Relaxed surfaces of TbEr3Br6 (P2/m)

Miller indices refer to the conventional cell with roughly a = 16.1 Å, b = 3.9 Å, c = 10.3 Å, beta = 104.8°. A slab's termination, or an adsorbate's site, needn't be the most stable one. Unless it was free, the lattice is the bulk crystal's, which may come from another functional.

A (001) slab (24 Br, 12 Er and 4 Tb atoms), relaxed in r2SCAN+rVV10:
40
Lattice="3.8622 0 0 0 16.5198 0 0 0 33.8848" pbc="T T F"
Br 0 3.604 7.954
Br 1.931 11.913 8.009
Br 1.931 0.255 9.811
Er 1.931 3.02 9.872
Br 0 8.544 9.853
Er 0 11.302 9.92
Br 1.931 5.495 11.127
Br 0 13.751 11.222
Tb 0 0.819 11.963
Er 1.931 9.121 11.963
Tb 0 4.002 12.801
Er 1.931 12.216 12.812
Br 0 7.581 13.406
Br 1.931 15.838 13.489
Br 0 12.828 14.819
Br 1.931 4.589 14.861
Er 1.931 1.736 14.999
Er 0 9.975 14.954
Br 0 7.695 16.817
Br 1.931 15.976 16.87
Br 1.931 10.725 17.014
Br 0 2.486 17.068
Er 0 0.206 18.931
Er 1.931 8.445 18.886
Br 1.931 5.592 19.024
Br 0 13.873 19.066
Br 1.931 10.863 20.396
Br 0 2.6 20.479
Tb 0 6.179 21.083
Er 1.931 14.485 21.073
Er 1.931 1.06 21.922
Tb 0 9.362 21.921
Br 0 12.949 22.663
Br 1.931 4.686 22.758
Br 0 1.637 24.032
Er 1.931 7.161 24.013
Er 0 15.399 23.965
Br 1.931 9.926 24.074
Br 0 6.577 25.931
Br 1.931 14.788 25.876

A (001) slab (36 Br, 18 Er and 6 Tb atoms), relaxed in r2SCAN+rVV10:
60
Lattice="3.8622 0 0 0 16.5198 0 0 0 43.4015" pbc="T T F"
Br 0 2.682 8.146
Br 1.931 10.982 8.197
Br 0 7.602 10.037
Br 1.931 15.836 9.99
Er 1.931 2.081 10.058
Er 0 10.361 10.105
Br 1.931 4.553 11.318
Br 0 12.808 11.407
Er 1.931 8.18 12.149
Tb 0 16.396 12.145
Tb 0 3.058 12.99
Er 1.931 11.275 12.999
Br 0 6.638 13.59
Br 1.931 14.89 13.668
Br 0 11.881 15.007
Br 1.931 3.638 15.051
Er 0 9.031 15.139
Er 1.931 0.784 15.181
Br 0 6.744 16.998
Br 1.931 15.014 17.05
Br 0 1.519 17.249
Br 1.931 9.769 17.202
Er 1.931 7.475 19.069
Er 0 15.743 19.114
Br 1.931 4.628 19.19
Br 0 12.903 19.241
Br 1.931 9.862 20.587
Br 0 1.593 20.652
Tb 0 5.21 21.262
Er 1.931 13.508 21.266
Er 1.931 0.067 22.135
Tb 0 8.364 22.139
Br 0 11.982 22.75
Br 1.931 3.713 22.815
Br 0 0.672 24.16
Br 1.931 8.947 24.212
Er 1.931 6.1 24.333
Er 0 14.352 24.287
Br 1.931 3.805 26.199
Br 0 12.056 26.153
Br 0 6.831 26.403
Br 1.931 15.081 26.351
Er 1.931 12.791 28.22
Er 0 4.544 28.262
Br 0 1.693 28.394
Br 1.931 9.937 28.35
Br 1.931 15.205 29.734
Br 0 6.937 29.811
Er 1.931 2.3 30.403
Tb 0 10.517 30.412
Er 1.931 5.395 31.253
Tb 0 13.698 31.256
Br 0 0.767 31.994
Br 1.931 9.022 32.084
Er 0 3.214 33.297
Er 1.931 11.494 33.343
Br 0 5.972 33.364
Br 1.931 14.258 33.411
Br 1.931 2.593 35.204
Br 0 10.893 35.256

A (100) slab (12 Br, 6 Er and 2 Tb atoms), relaxed in r2SCAN+rVV10 with the first 10 atoms held:
20
Lattice="3.8622 0 0 0 10.1037 0 0 0 29.8068" pbc="T T F"
Br 0 4.302 12.215
Er 1.931 6.436 12.335
Er 0 9.447 12.392
Br 1.931 1.187 13.209
Br 0 7.414 14.306
Br 1.931 4.415 15.44
Br 0 0.606 16.472
Er 1.931 2.409 17.375
Tb 0 5.471 17.401
Br 1.931 7.648 17.583
Br 0 7.285 7.713
Br 1.931 3.52 8.526
Er 0 5.234 9.606
Er 1.931 8.212 9.683
Br 0 0.256 9.753
Br 1.931 1.46 19.998
Tb 0 3.65 20.132
Er 1.931 6.68 20.183
Br 0 8.366 21.299
Br 1.931 4.65 22.104

A (10-1) slab (24 Br, 12 Er and 4 Tb atoms), relaxed in r2SCAN+rVV10 with the first 26 atoms held:
40
Lattice="3.8622 0 0 0 16.213 0 0 0 36.477" pbc="T T F"
Br 0 3.531 12.595
Br 1.931 7.083 12.662
Er 1.931 11.425 12.659
Br 0 10.052 14.136
Er 0 5.781 14.202
Br 1.931 13.653 14.299
Er 1.931 2.816 14.61
Br 0 0.65 14.995
Br 0 7.047 16.691
Er 1.931 4.881 17.075
Br 1.931 10.257 17.387
Er 0 1.916 17.483
Br 0 13.858 17.549
Br 1.931 0.614 19.024
Er 1.931 12.485 19.026
Br 0 4.166 19.09
Tb 0 9.472 19.425
Br 1.931 7.292 19.888
Br 1.931 13.779 21.495
Tb 0 11.6 21.958
Br 0 0.693 22.292
Br 1.931 4.244 22.359
Er 1.931 8.587 22.356
Br 0 7.213 23.833
Er 0 2.943 23.899
Br 1.931 10.814 23.996
Br 1.931 13.088 7.691
Br 0 0.707 8.104
Er 1.931 15.333 9.343
Tb 0 12.343 9.78
Br 1.931 10.17 10.165
Br 1.931 0.422 11.812
Tb 0 14.461 12.286
Er 1.931 16.171 24.279
Br 0 14.009 24.674
Br 0 4.162 26.409
Er 1.931 2.012 26.722
Er 0 15.285 27.159
Br 1.931 13.694 28.397
Br 0 1.326 28.793

A (50-1) slab (48 Br, 24 Er and 8 Tb atoms), relaxed in r2SCAN+rVV10 with the first 50 atoms held:
80
Lattice="3.8622 0 0 0 50.2241 0 0 0 32.022" pbc="T T F"
Tb 0 13.082 12.026
Er 0 0.117 12.328
Br 0 25.412 12.409
Br 0 21.674 12.696
Br 1.931 48.388 12.83
Br 0 17.745 13.038
Br 1.931 44.472 13.079
Er 1.931 15.77 13.447
Br 1.931 40.607 13.4
Er 1.931 23.662 13.638
Er 1.931 2.771 13.713
Er 1.931 10.663 13.904
Br 1.931 36.05 13.95
Br 0 8.688 14.312
Br 1.931 32.185 14.272
Br 1.931 28.269 14.521
Br 0 4.759 14.654
Br 0 1.021 14.941
Er 0 26.316 15.023
Tb 0 34.229 15.157
Tb 0 13.351 15.324
Er 0 21.264 15.458
Br 0 46.559 15.539
Br 0 42.82 15.827
Br 1.931 19.311 15.96
Br 1.931 15.395 16.209
Br 0 38.892 16.169
Br 1.931 11.529 16.53
Er 1.931 36.916 16.577
Er 1.931 23.917 16.843
Er 1.931 44.809 16.768
Er 1.931 31.81 17.034
Br 1.931 6.973 17.081
Br 1.931 3.108 17.402
Br 0 29.835 17.442
Br 1.931 49.416 17.651
Br 0 25.906 17.784
Br 0 22.168 18.071
Er 0 47.462 18.153
Tb 0 5.152 18.287
Tb 0 34.497 18.454
Er 0 42.411 18.588
Br 0 17.482 18.67
Br 0 13.743 18.957
Br 1.931 40.458 19.09
Br 0 9.814 19.299
Br 1.931 36.542 19.339
Er 1.931 7.839 19.707
Br 1.931 32.676 19.66
Er 1.931 45.064 19.973
Br 1.931 43.944 7.666
Br 1.931 40.157 8.006
Tb 0 42.159 8.945
Br 0 4.214 9.244
Br 0 0.545 9.572
Br 0 46.822 9.824
Er 1.931 44.861 10.311
Er 1.931 2.493 10.539
Br 1.931 14.887 10.782
Er 1.931 39.749 10.771
Br 0 37.734 10.908
Br 1.931 11.067 11.132
Br 1.931 7.111 11.334
Er 0 5.165 11.877
Tb 0 42.435 12.212
Er 1.931 15.724 19.879
Er 1.931 2.728 20.175
Br 0 0.764 20.656
Br 0 47.021 20.914
Br 1.931 20.388 21.087
Br 0 43.331 21.242
Er 0 18.375 21.279
Tb 0 5.437 21.547
Er 0 13.331 21.729
Br 1.931 11.387 22.277
Br 1.931 7.443 22.471
Br 1.931 3.648 22.82
Er 1.931 15.998 23.059
Br 0 17.946 24.036
Br 0 14.281 24.363

A (60-1) slab (72 Br, 36 Er and 12 Tb atoms), relaxed in r2SCAN+rVV10:
120
Lattice="3.8622 0 0 0 57.2293 0 0 0 35.465" pbc="T T F"
Br 1.931 56.451 7.613
Br 0 28.089 8.662
Br 1.931 2.819 8.817
Tb 0 0.678 9.277
Br 0 53.072 9.293
Br 0 31.483 9.923
Br 1.931 46.762 10.044
Er 1.931 54.972 9.984
Br 1.931 24.615 10.243
Er 1.931 29.437 10.396
Br 0 18.203 10.863
Er 0 26.509 10.95
Br 1.931 50.344 11.338
Er 1.931 2.615 11.614
Br 0 43.33 11.695
Tb 0 48.184 11.735
Br 0 4.618 11.867
Br 0 21.675 12.109
Br 1.931 33.484 12.214
Br 1.931 36.901 12.322
Er 1.931 45.232 12.382
Tb 0 56.852 12.385
Br 1.931 14.739 12.534
Er 1.931 19.562 12.562
Br 1.931 54.683 12.733
Er 0 31.371 12.794
Er 0 16.656 13.186
Br 0 8.299 13.262
Er 1.931 28.284 13.369
Br 1.931 40.407 13.541
Br 0 26.143 13.679
Br 1.931 1.154 13.996
Tb 0 38.233 13.985
Er 1.931 50.044 14.106
Br 0 11.786 14.457
Er 1.931 35.174 14.618
Br 0 52.003 14.581
Tb 0 47.056 14.827
Er 1.931 9.684 14.937
Er 0 21.406 14.878
Br 0 29.597 15.024
Br 1.931 44.885 15.125
Br 1.931 4.797 15.22
Br 0 33.033 15.205
Br 1.931 23.361 15.357
Er 0 6.785 15.6
Er 1.931 18.468 15.574
Br 0 16.349 15.929
Br 0 55.757 15.85
Er 1.931 40.162 16.301
Br 1.931 48.567 16.471
Br 1.931 27.089 16.776
Br 0 42.11 16.801
Br 0 2.086 17.103
Tb 0 37.167 17.088
Er 0 11.561 17.235
Br 0 19.913 17.238
Br 1.931 35.059 17.462
Er 1.931 57.213 17.502
Br 1.931 13.547 17.588
Br 1.931 52.296 17.877
Er 1.931 8.631 17.963
Br 1.931 30.784 18.003
Br 0 45.931 18.227
Er 0 54.282 18.23
Br 0 6.528 18.362
Tb 0 28.676 18.377
Br 0 23.733 18.664
Br 1.931 38.754 18.689
Br 1.931 17.276 18.994
Er 1.931 25.682 19.164
Br 0 49.495 19.536
Br 0 10.086 19.615
Er 0 1.829 19.865
Er 1.931 47.375 19.891
Br 1.931 42.482 20.108
Br 1.931 3.817 20.245
Br 1.931 20.958 20.34
Br 0 32.811 20.26
Br 0 36.246 20.441
Er 1.931 56.159 20.528
Tb 0 18.787 20.638
Er 0 44.438 20.587
Er 1.931 30.669 20.847
Br 0 13.841 20.884
Br 0 54.057 21.008
Er 1.931 15.799 21.359
Br 1.931 7.46 21.469
Tb 0 27.61 21.48
Br 0 39.7 21.786
Br 1.931 25.437 21.924
Er 1.931 37.559 22.096
Br 0 0.315 22.203
Er 0 49.187 22.279
Br 1.931 11.16 22.732
Er 0 34.472 22.671
Er 1.931 46.282 22.903
Br 1.931 51.105 22.931
Tb 0 8.991 23.08
Er 1.931 20.611 23.083
Br 1.931 28.943 23.143
Br 1.931 32.36 23.251
Br 0 44.168 23.356
Br 0 3.996 23.598
Tb 0 17.659 23.73
Br 0 22.513 23.77
Er 1.931 5.999 23.851
Br 1.931 15.499 24.127
Er 0 39.334 24.515
Br 0 47.64 24.602
Er 1.931 36.406 25.069
Br 1.931 41.228 25.222
Br 1.931 19.081 25.421
Er 1.931 10.871 25.481
Br 0 34.36 25.542
Tb 0 7.936 26.188
Br 0 12.771 26.172
Br 1.931 5.795 26.648
Br 0 37.754 26.803
Br 1.931 9.392 27.852
